Relaxed surfaces of CsTa14W16Nb4S4 (P4/mmm)

Miller indices refer to the conventional cell with roughly a = 4.6 Å, c = 33.6 Å. A slab's termination, or an adsorbate's site, needn't be the most stable one. Unless it was free, the lattice is the bulk crystal's, which may come from another functional.

A (111) slab (4 Cs, 16 Nb, 16 S, 56 Ta and 64 W atoms), relaxed in r2SCAN with the first 57 atoms held:
156
Lattice="6.4857 0 0 3.2429 33.6168 0 0 0 29.1359" pbc="T T F"
Ta 6.486 26.647 12.417
Ta 3.243 26.665 12.418
Ta 1.621 10.647 12.495
Ta 4.864 10.647 12.495
Ta 3.243 29.825 12.725
W 6.486 29.814 12.724
S 1.621 13.423 12.764
S 4.864 13.423 12.764
Ta 3.243 32.991 13.032
Ta 6.486 32.991 13.032
Ta 6.486 2.541 13.338
W 3.243 2.552 13.34
S 4.864 18.943 13.299
S 8.107 18.943 13.299
Ta 3.243 5.719 13.647
Ta 6.486 5.7 13.645
Ta 4.864 21.719 13.568
Ta 8.107 21.719 13.568
W 4.864 24.868 13.873
W 8.107 24.868 13.873
Ta 3.243 8.884 13.953
W 6.486 8.881 13.953
W 4.864 28.1 14.187
W 8.107 28.1 14.187
Nb 3.243 12.215 14.276
Nb 6.486 12.184 14.273
W 4.864 31.235 14.49
W 8.107 31.235 14.49
Cs 6.486 16.026 14.645
W 1.621 0.818 14.801
W 4.864 0.818 14.801
Nb 3.243 19.838 15.015
Nb 6.486 19.868 15.018
W 1.621 3.953 15.104
W 4.864 3.953 15.104
Ta 3.243 23.169 15.338
W 6.486 23.172 15.338
W 1.621 7.184 15.418
W 4.864 7.184 15.418
Ta 3.243 26.334 15.644
Ta 6.486 26.352 15.646
Ta 1.621 10.334 15.723
Ta 4.864 10.334 15.723
S 1.621 13.11 15.992
S 4.864 13.11 15.992
W 3.243 29.501 15.951
Ta 6.486 29.512 15.952
Ta 3.243 32.678 16.259
Ta 6.486 32.678 16.259
S 4.864 18.63 16.527
S 8.107 18.63 16.527
Ta 3.243 2.228 16.566
W 6.486 2.239 16.567
Ta 4.864 21.406 16.796
Ta 8.107 21.406 16.796
Ta 3.243 5.388 16.872
Ta 6.486 5.406 16.874
Cs 6.486 15.872 8.015
W 1.668 1.648 8.54
W 4.818 1.648 8.54
Nb 3.243 21.186 8.509
Nb 6.486 21.255 8.495
W 1.313 4.514 8.789
W 5.173 4.514 8.789
Ta 3.243 23.89 8.808
W 6.486 23.801 8.937
W 1.943 7.698 9.064
W 4.542 7.698 9.064
Ta 1.876 10.616 9.182
Ta 4.61 10.616 9.182
S 1.604 13.094 9.209
S 4.882 13.094 9.209
Ta 3.243 26.847 9.34
Ta 6.486 26.798 9.332
Ta 6.486 30.177 9.676
Ta 3.243 33.407 9.717
S 4.863 19.578 9.754
S 8.109 19.578 9.754
W 3.243 30.143 9.801
Ta 6.486 33.399 9.761
W 6.486 2.841 10.241
Ta 3.243 2.885 10.185
Ta 4.847 22.151 10.387
Ta 8.124 22.151 10.387
Ta 3.243 5.937 10.482
Ta 6.486 6.059 10.461
Ta 6.486 9.186 10.657
W 4.856 25.202 10.653
W 8.115 25.202 10.653
W 3.243 9.117 10.846
W 4.874 28.408 10.934
W 8.097 28.408 10.934
Nb 3.243 12.417 10.97
Nb 6.486 12.417 11.005
W 4.863 31.579 11.21
W 8.109 31.579 11.21
Cs 3.243 16.36 11.358
W 1.635 1.115 11.581
W 4.85 1.115 11.581
Nb 3.243 20.181 11.689
Nb 6.486 20.15 11.692
W 1.603 4.276 11.919
W 4.883 4.276 11.919
W 1.615 7.481 12.202
W 4.87 7.481 12.202
W 3.243 23.519 12.158
Ta 6.486 23.513 12.163
W 3.243 8.528 17.125
Ta 6.486 8.533 17.123
W 4.871 24.574 17.087
W 8.101 24.574 17.087
W 4.883 27.779 17.372
W 8.088 27.779 17.372
Nb 3.243 11.893 17.603
Nb 6.486 11.886 17.596
W 4.85 30.938 17.71
W 8.122 30.938 17.71
W 1.622 0.475 18.08
W 4.864 0.475 18.08
Nb 3.243 19.638 18.309
Nb 6.486 19.649 18.29
W 1.611 3.647 18.359
W 4.875 3.647 18.359
W 3.243 22.942 18.442
W 1.632 6.845 18.631
W 4.854 6.845 18.631
Ta 6.486 22.871 18.632
Ta 6.486 25.999 18.827
Ta 3.243 26.122 18.807
Ta 1.642 9.878 18.897
Ta 4.844 9.878 18.897
Ta 3.243 29.17 19.108
W 6.486 29.215 19.05
W 3.243 1.92 19.486
S 1.617 12.412 19.545
S 4.868 12.412 19.545
Ta 3.243 32.273 19.53
Ta 6.486 1.882 19.614
Ta 6.486 32.265 19.57
Cs 3.243 15.755 19.897
Ta 3.243 5.209 19.962
Ta 6.486 5.277 19.976
S 4.888 19.011 20.083
S 8.084 19.011 20.083
Ta 4.608 21.453 20.12
Ta 8.363 21.453 20.12
W 4.541 24.364 20.222
W 8.43 24.364 20.222
W 6.486 8.185 20.365
Ta 3.243 8.138 20.5
W 5.173 27.543 20.502
W 7.799 27.543 20.502
Nb 6.486 10.724 20.8
Nb 3.243 10.817 20.79
W 4.822 30.41 20.752
W 8.149 30.41 20.752

A (210) slab (5 Cs, 20 Nb, 20 S, 70 Ta and 80 W atoms), relaxed in r2SCAN with the first 78 atoms held:
195
Lattice="10.2548 0 0 0 33.46 0 0 0 25.6093" pbc="T T F"
Ta 3.076 0 11.266
W 8.204 1.608 11.266
W 3.076 3.192 11.266
W 8.204 4.757 11.266
Ta 3.076 6.374 11.266
W 8.204 8.004 11.266
Ta 3.076 9.554 11.266
Ta 8.204 11.168 11.266
Nb 3.076 12.901 11.266
S 8.204 13.957 11.266
S 8.204 19.503 11.266
Nb 3.076 20.559 11.266
Ta 8.204 22.292 11.266
Ta 3.076 23.906 11.266
W 8.204 25.456 11.266
Ta 3.076 27.086 11.266
W 8.204 28.703 11.266
W 3.076 30.268 11.266
W 8.204 31.852 11.266
Ta 6.153 0 12.292
W 1.025 1.608 12.292
Ta 6.153 3.181 12.292
W 1.025 4.757 12.292
Ta 6.153 6.356 12.292
W 1.025 8.004 12.292
W 6.153 9.551 12.292
Ta 1.025 11.168 12.292
Nb 6.153 12.87 12.292
S 1.025 13.957 12.292
Cs 6.153 16.73 12.292
S 1.025 19.503 12.292
Nb 6.153 20.59 12.292
Ta 1.025 22.292 12.292
W 6.153 23.909 12.292
W 1.025 25.456 12.292
Ta 6.153 27.104 12.292
W 1.025 28.703 12.292
Ta 6.153 30.279 12.292
W 1.025 31.852 12.292
Ta 9.229 0 13.317
W 4.102 1.608 13.317
W 9.229 3.192 13.317
W 4.102 4.757 13.317
Ta 9.229 6.374 13.317
W 4.102 8.004 13.317
Ta 9.229 9.554 13.317
Ta 4.102 11.168 13.317
Nb 9.229 12.901 13.317
S 4.102 13.957 13.317
S 4.102 19.503 13.317
Nb 9.229 20.559 13.317
Ta 4.102 22.292 13.317
Ta 9.229 23.906 13.317
W 4.102 25.456 13.317
Ta 9.229 27.086 13.317
W 4.102 28.703 13.317
W 9.229 30.268 13.317
W 4.102 31.852 13.317
Ta 2.051 0 14.343
W 7.178 1.608 14.343
Ta 2.051 3.181 14.343
W 7.178 4.757 14.343
Ta 2.051 6.356 14.343
W 7.178 8.004 14.343
W 2.051 9.551 14.343
Ta 7.178 11.168 14.343
Nb 2.051 12.87 14.343
S 7.178 13.957 14.343
Cs 2.051 16.73 14.343
S 7.178 19.503 14.343
Nb 2.051 20.59 14.343
Ta 7.178 22.292 14.343
W 2.051 23.909 14.343
W 7.178 25.456 14.343
Ta 2.051 27.104 14.343
W 7.178 28.703 14.343
Ta 2.051 30.279 14.343
W 7.178 31.852 14.343
S 9.102 13.207 7.84
S 9.102 20.253 7.84
Ta 9.465 10.806 8.209
Nb 4.237 12.278 8.213
Nb 4.237 21.183 8.213
Ta 9.465 22.654 8.209
Ta 4.012 6.326 8.345
Ta 4.012 27.134 8.345
Ta 3.996 0 8.37
W 9.145 1.666 8.403
Ta 4.042 3.181 8.361
W 9.098 4.714 8.406
W 9.453 7.977 8.387
W 4.04 9.431 8.386
Cs 3.765 16.73 8.443
W 4.04 24.029 8.386
W 9.453 25.483 8.387
W 9.098 28.746 8.406
Ta 4.042 30.279 8.361
W 9.145 31.794 8.403
Cs 9.372 16.73 8.749
S 2.12 13.576 8.962
S 2.12 19.884 8.962
Ta 1.987 10.982 9.142
Ta 1.987 22.478 9.142
Ta 7.219 0 9.192
W 2.1 4.762 9.244
Ta 7.23 6.353 9.207
W 2.052 7.946 9.19
Ta 7.237 9.497 9.168
Nb 7.178 12.594 9.208
Nb 7.178 20.866 9.208
Ta 7.237 23.963 9.168
W 2.052 25.514 9.19
Ta 7.23 27.107 9.207
W 2.1 28.698 9.244
W 2.101 1.609 9.253
W 7.243 3.182 9.312
W 7.243 30.278 9.312
W 2.101 31.851 9.253
Nb 0.036 12.796 10.139
S 5.163 13.775 10.066
S 5.163 19.685 10.066
Nb 0.036 20.664 10.139
Ta 0.002 0 10.234
W 5.127 1.604 10.225
Ta 0.016 3.178 10.238
W 5.127 4.764 10.229
W 5.131 7.959 10.223
W 5.131 25.501 10.223
W 5.127 28.696 10.229
Ta 0.016 30.282 10.238
W 5.127 31.856 10.225
Ta 0.01 6.323 10.273
W 0.006 9.483 10.322
Ta 5.122 11.057 10.265
Ta 5.122 22.403 10.265
W 0.006 23.977 10.322
Ta 0.01 27.137 10.273
W 5.11 3.175 15.297
Ta 5.111 9.459 15.329
Ta 5.111 24.001 15.329
W 5.11 30.285 15.297
Ta 5.111 0 15.36
W 10.246 1.595 15.392
W 0.002 4.753 15.39
Ta 5.128 6.35 15.358
W 10.244 7.95 15.378
Ta 0.02 11.045 15.355
Ta 0.02 22.415 15.355
W 10.244 25.51 15.378
Ta 5.128 27.11 15.358
W 0.002 28.707 15.39
W 10.246 31.865 15.392
Nb 5.1 12.793 15.464
S 10.226 13.752 15.526
S 10.226 19.709 15.526
Nb 5.1 20.667 15.464
W 8.151 9.483 16.345
W 8.151 23.977 16.345
Ta 8.111 0 16.389
W 3.048 1.597 16.407
Ta 8.139 3.178 16.363
W 3.081 4.73 16.401
Ta 8.149 6.313 16.409
W 3.028 7.897 16.402
Ta 3.097 10.953 16.439
Nb 8.219 12.584 16.39
Nb 8.219 20.876 16.39
Ta 3.097 22.508 16.439
W 3.028 25.563 16.402
Ta 8.149 27.147 16.409
W 3.081 28.73 16.401
Ta 8.139 30.282 16.363
W 3.048 31.863 16.407
S 3.029 13.565 16.611
S 3.029 19.895 16.611
W 6.084 1.723 17.183
W 1.182 3.172 17.162
W 5.953 4.629 17.199
W 6.32 7.98 17.236
W 6.32 25.48 17.236
W 5.953 28.831 17.199
W 1.182 30.288 17.162
W 6.084 31.737 17.183
Ta 1.079 0 17.26
Ta 1.106 6.32 17.264
Cs 6.772 16.73 17.291
Ta 1.106 27.14 17.264
Ta 1.018 9.379 17.351
Ta 5.979 10.828 17.402
Nb 0.953 12.292 17.365
Nb 0.953 21.168 17.365
Ta 5.979 22.632 17.402
Ta 1.018 24.081 17.351
S 6.306 13.212 17.772
S 6.306 20.248 17.772

A (210) slab (5 Cs, 20 Nb, 20 S, 70 Ta and 80 W atoms), relaxed in r2SCAN with the first 59 atoms held:
195
Lattice="10.2548 0 0 0 33.46 0 0 0 26.6348" pbc="T T F"
Ta 2.051 0 12.292
W 7.178 1.608 12.292
Ta 2.051 3.181 12.292
W 7.178 4.757 12.292
Ta 2.051 6.356 12.292
W 7.178 8.004 12.292
W 2.051 9.551 12.292
Ta 7.178 11.168 12.292
Nb 2.051 12.87 12.292
S 7.178 13.957 12.292
Cs 2.051 16.73 12.292
S 7.178 19.503 12.292
Nb 2.051 20.59 12.292
Ta 7.178 22.292 12.292
W 2.051 23.909 12.292
W 7.178 25.456 12.292
Ta 2.051 27.104 12.292
W 7.178 28.703 12.292
Ta 2.051 30.279 12.292
W 7.178 31.852 12.292
Ta 5.127 0 13.317
W 0 1.608 13.317
W 5.127 3.192 13.317
W 0 4.757 13.317
Ta 5.127 6.374 13.317
W 0 8.004 13.317
Ta 5.127 9.554 13.317
Ta 0 11.168 13.317
Nb 5.127 12.901 13.317
S 0 13.957 13.317
S 0 19.503 13.317
Nb 5.127 20.559 13.317
Ta 0 22.292 13.317
Ta 5.127 23.906 13.317
W 0 25.456 13.317
Ta 5.127 27.086 13.317
W 0 28.703 13.317
W 5.127 30.268 13.317
W 0 31.852 13.317
Ta 8.204 0 14.343
W 3.076 1.608 14.343
Ta 8.204 3.181 14.343
W 3.076 4.757 14.343
Ta 8.204 6.356 14.343
W 3.076 8.004 14.343
W 8.204 9.551 14.343
Ta 3.076 11.168 14.343
Nb 8.204 12.87 14.343
S 3.076 13.957 14.343
Cs 8.204 16.73 14.343
S 3.076 19.503 14.343
Nb 8.204 20.59 14.343
Ta 3.076 22.292 14.343
W 8.204 23.909 14.343
W 3.076 25.456 14.343
Ta 8.204 27.104 14.343
W 3.076 28.703 14.343
Ta 8.204 30.279 14.343
W 3.076 31.852 14.343
Nb 0.072 12.169 8.166
Nb 0.072 21.291 8.166
Cs 10.035 16.73 8.275
Ta 10.157 0 8.374
Ta 10.165 3.178 8.369
Ta 10.139 6.373 8.381
W 0.071 9.445 8.407
W 0.071 24.015 8.407
Ta 10.139 27.087 8.381
Ta 10.165 30.282 8.369
S 8.127 13.477 8.842
S 8.127 19.983 8.842
Ta 2.979 9.56 9.179
Ta 8.195 10.92 9.182
Nb 3.086 12.354 9.201
Nb 3.086 21.106 9.201
Ta 8.195 22.541 9.182
Ta 2.979 23.9 9.179
W 8.282 1.606 9.27
W 8.273 4.739 9.268
W 8.238 7.921 9.267
W 8.238 25.539 9.267
W 8.273 28.721 9.268
W 8.282 31.854 9.27
Ta 3.091 0 9.388
Ta 3.034 6.412 9.395
Ta 3.034 27.048 9.395
W 3.017 3.158 9.529
W 3.017 30.302 9.529
S 1.063 13.752 9.991
S 1.063 19.708 9.991
Ta 6.241 0 10.22
Ta 6.221 3.168 10.213
Ta 6.207 6.313 10.223
Nb 6.199 12.632 10.216
Cs 6.081 16.73 10.169
Nb 6.199 20.828 10.216
Ta 6.207 27.147 10.223
Ta 6.221 30.292 10.213
W 1.017 1.595 10.262
W 1.011 4.761 10.266
W 1.024 7.957 10.296
W 6.205 9.457 10.293
Ta 1.004 11.084 10.313
Ta 1.004 22.376 10.313
W 6.205 24.003 10.293
W 1.024 25.503 10.296
W 1.011 28.699 10.266
W 1.017 31.865 10.262
S 4.128 13.762 11.074
S 4.128 19.698 11.074
W 4.12 4.76 11.242
W 4.124 7.975 11.235
Nb 9.22 12.907 11.164
Nb 9.22 20.553 11.164
W 4.124 25.485 11.235
W 4.12 28.7 11.242
Ta 9.235 0 11.311
W 4.128 1.6 11.254
W 9.228 3.18 11.309
Ta 9.223 6.357 11.313
Ta 9.226 9.511 11.305
Ta 4.099 11.08 11.251
Ta 4.099 22.38 11.251
Ta 9.226 23.949 11.305
Ta 9.223 27.103 11.313
W 9.228 30.28 11.309
W 4.128 31.86 11.254
W 6.159 1.588 15.341
W 1.011 3.192 15.262
W 6.196 4.739 15.335
W 6.196 28.721 15.335
W 1.011 30.268 15.262
W 6.159 31.872 15.341
Ta 1.037 0 15.387
Ta 1.006 6.37 15.356
W 6.181 7.943 15.354
Ta 1.036 9.498 15.414
Ta 6.167 11.105 15.388
Nb 0.991 12.815 15.425
Nb 0.991 20.645 15.425
Ta 6.167 22.355 15.388
Ta 1.036 23.962 15.414
W 6.181 25.517 15.354
Ta 1.006 27.09 15.356
S 6.136 13.851 15.459
S 6.136 19.609 15.459
Ta 4.122 6.255 16.319
W 4.139 9.446 16.253
W 4.139 24.014 16.253
Ta 4.122 27.205 16.319
Ta 4.106 0 16.397
W 9.297 1.581 16.441
Ta 4.09 3.175 16.403
W 9.3 4.653 16.447
W 9.196 7.895 16.387
Ta 9.255 10.97 16.441
Ta 9.255 22.49 16.441
W 9.196 25.565 16.387
W 9.3 28.807 16.447
Ta 4.09 30.285 16.403
W 9.297 31.879 16.441
Nb 4.065 12.741 16.479
Nb 4.065 20.719 16.479
S 9.192 13.543 16.607
S 9.192 19.917 16.607
W 1.836 1.912 17.231
W 1.753 4.687 17.219
W 1.753 28.773 17.219
W 1.836 31.549 17.231
W 7.127 3.134 17.313
W 7.127 30.326 17.313
Ta 7.198 0 17.382
Ta 7.224 6.278 17.375
W 2.401 8.003 17.419
Ta 7.131 9.402 17.406
Nb 7.122 12.488 17.384
Nb 7.122 20.972 17.384
Ta 7.131 24.058 17.406
W 2.401 25.457 17.419
Ta 7.224 27.182 17.375
Ta 2.225 10.816 17.561
Ta 2.225 22.644 17.561
S 1.99 13.275 17.689
S 1.99 20.185 17.689
W 5.264 1.577 18.211
W 5.351 4.745 18.234
W 4.944 7.794 18.223
W 4.944 25.666 18.223
W 5.351 28.715 18.234
W 5.264 31.883 18.211
Ta 4.82 10.653 18.45
Cs 3.399 16.73 18.45
Ta 4.82 22.807 18.45
S 5.222 13.015 18.833
S 5.222 20.445 18.833

A (113) slab (4 Cs, 16 Nb, 16 S, 56 Ta and 64 W atoms), relaxed in r2SCAN with the first 58 atoms held:
156
Lattice="6.4857 0 0 3.2429 34.8457 0 0 0 28.6459" pbc="T T F"
Ta 1.621 9.366 12.187
Ta 4.864 9.366 12.187
Cs 3.243 15.159 12.183
Ta 4.864 20.953 12.179
Ta 8.107 20.953 12.179
Ta 3.243 4.31 12.406
Ta 6.486 4.292 12.401
W 4.864 34.126 12.632
W 8.107 34.126 12.632
W 3.243 29.064 12.849
Ta 6.486 29.075 12.852
S 1.621 12.044 12.966
S 4.864 12.044 12.966
W 4.864 23.991 13.063
W 8.107 23.991 13.063
Ta 3.243 7.363 13.294
W 6.486 7.361 13.293
Nb 6.486 18.836 13.252
Nb 3.243 18.866 13.261
W 1.621 2.304 13.511
W 4.864 2.304 13.511
Ta 3.243 32.13 13.74
Ta 6.486 32.13 13.74
W 4.864 27.109 13.969
W 8.107 27.109 13.969
Nb 6.486 10.547 14.219
Nb 3.243 10.577 14.228
W 3.243 22.053 14.188
Ta 6.486 22.05 14.187
W 1.621 5.422 14.418
W 4.864 5.422 14.418
S 1.621 17.369 14.514
S 4.864 17.369 14.514
Ta 3.243 0.339 14.628
W 6.486 0.349 14.631
W 4.864 30.133 14.848
W 8.107 30.133 14.848
Ta 3.243 25.121 15.08
Ta 6.486 25.103 15.074
Ta 1.621 8.46 15.301
Ta 4.864 8.46 15.301
Cs 6.486 14.254 15.297
Ta 4.864 20.048 15.293
Ta 8.107 20.048 15.293
Ta 3.243 3.387 15.515
Ta 6.486 3.405 15.52
W 4.864 33.22 15.746
W 8.107 33.22 15.746
Ta 3.243 28.169 15.966
W 6.486 28.159 15.963
S 1.621 11.139 16.08
S 4.864 11.139 16.08
W 4.864 23.086 16.176
W 8.107 23.086 16.176
W 3.243 6.455 16.407
Ta 6.486 6.458 16.408
Nb 3.243 17.931 16.366
Nb 6.486 17.961 16.375
Cs 6.486 16.868 7.852
S 4.838 19.936 8.176
S 8.134 19.936 8.176
W 1.649 7.174 8.399
W 4.837 7.174 8.399
Ta 3.243 2.042 8.579
W 6.486 1.954 8.7
Ta 1.855 9.884 8.908
Ta 4.63 9.884 8.908
W 4.994 31.885 8.854
W 7.977 31.885 8.854
Ta 3.243 26.901 8.996
Ta 5.125 22.22 9.101
Ta 7.847 22.22 9.101
Ta 6.486 26.831 9.07
Ta 3.243 5.167 9.302
Ta 6.486 5.184 9.279
S 1.595 12.288 9.371
S 4.891 12.288 9.371
W 1.626 0.173 9.544
W 4.86 0.173 9.544
Ta 3.243 30.016 9.694
W 6.486 30.022 9.837
W 4.799 24.97 9.979
W 8.172 24.97 9.979
Nb 3.243 19.899 10.074
Nb 6.486 19.938 10.062
Ta 6.486 8.227 10.19
W 3.243 8.123 10.292
W 1.629 3.18 10.384
W 4.857 3.18 10.384
Ta 3.243 33.014 10.625
Ta 6.486 33.033 10.659
W 4.848 28.002 10.832
W 8.123 28.002 10.832
Nb 3.243 11.358 10.991
Nb 6.486 11.367 11.04
Ta 3.243 22.965 11.021
W 6.486 23.028 11.179
W 1.602 6.27 11.321
W 4.883 6.27 11.321
S 4.855 18.372 11.32
S 8.117 18.372 11.32
W 3.243 1.238 11.556
Ta 6.486 1.217 11.569
W 4.854 31.016 11.745
W 8.118 31.016 11.745
Ta 3.243 26.021 11.995
Ta 6.486 26.023 12.002
W 1.612 1.407 16.614
W 4.874 1.407 16.614
Ta 3.243 31.229 16.826
Ta 6.486 31.233 16.828
W 4.872 26.24 17.068
W 8.099 26.24 17.068
Ta 3.243 21.226 17.259
W 6.486 21.232 17.28
Nb 3.243 9.656 17.421
Nb 6.486 9.674 17.414
W 1.62 4.46 17.577
W 4.866 4.46 17.577
Ta 3.243 34.275 17.714
W 6.486 34.282 17.659
S 1.626 16.69 18.029
S 4.859 16.69 18.029
W 4.872 29.272 17.996
W 8.099 29.272 17.996
Ta 3.243 24.217 18.147
Ta 6.486 24.274 18.187
Ta 1.638 7.474 18.358
Ta 4.847 7.474 18.358
Ta 4.882 19.349 18.39
Ta 8.09 19.349 18.39
Ta 3.243 2.43 18.609
Ta 6.486 2.393 18.681
W 4.859 32.348 18.847
W 8.113 32.348 18.847
Cs 3.243 13.395 18.992
W 3.243 27.243 18.969
Ta 6.486 27.271 19.14
W 6.486 5.57 19.338
W 4.901 22.275 19.308
W 8.07 22.275 19.308
S 1.623 9.899 19.437
S 4.862 9.899 19.437
W 1.771 0.394 19.502
W 4.715 0.394 19.502
Ta 3.243 5.442 19.496
Nb 6.486 17.709 19.713
Nb 3.243 17.793 19.746
Ta 3.243 30.403 19.784
Ta 6.486 30.474 19.784
W 4.723 25.37 19.958
W 8.248 25.37 19.958
W 3.243 20.51 20.218
Nb 3.243 8.117 20.361
Nb 6.486 8.085 20.353
Ta 6.486 20.455 20.397
